Relaxed crystal structures

SrCu2(SeO3)2Cl2 (P21), relaxed in r2SCAN+U:
{"group": "P2_1", "cell": {"a": 7.183, "b": 7.228, "c": 8.071, "beta": 96.02}, "sites": [["Sr", "2a", 0.1261, 0, 0.0699], ["Cu", "2a", 0.3019, 0.9877, 0.5901], ["Cu", "2a", 0.3636, 0.5038, 0.0993], ["Se", "2a", 0.1278, 0.653, 0.3826], ["Se", "2a", 0.3549, 0.3593, 0.7874], ["Cl", "2a", 0.122, 0.7522, 0.7826], ["Cl", "2a", 0.4435, 0.288, 0.3724], ["O", "2a", 0.106, 0.1757, 0.614], ["O", "2a", 0.1425, 0.6244, 0.1708], ["O", "2a", 0.1887, 0.8833, 0.3842], ["O", "2a", 0.2083, 0.3357, 0.9454], ["O", "2a", 0.4385, 0.1365, 0.7669], ["O", "2a", 0.4687, 0.9414, 0.0725]]}

YbCuW2O8 (P2/c), relaxed in HSE06:
{"group": "P2/c", "cell": {"a": 4.983, "b": 5.946, "c": 10.948, "beta": 114.93}, "sites": [["Yb", "2e", 0, 0.1782, 0.25], ["Cu", "2f", 0.5, 0.7663, 0.25], ["W", "4g", 0.2369, 0.3242, 0.9861], ["O", "4g", 0.1513, 0.4089, 0.6092], ["O", "4g", 0.2179, 0.1456, 0.1125], ["O", "4g", 0.2667, 0.1294, 0.869], ["O", "4g", 0.3424, 0.3917, 0.4041]]}
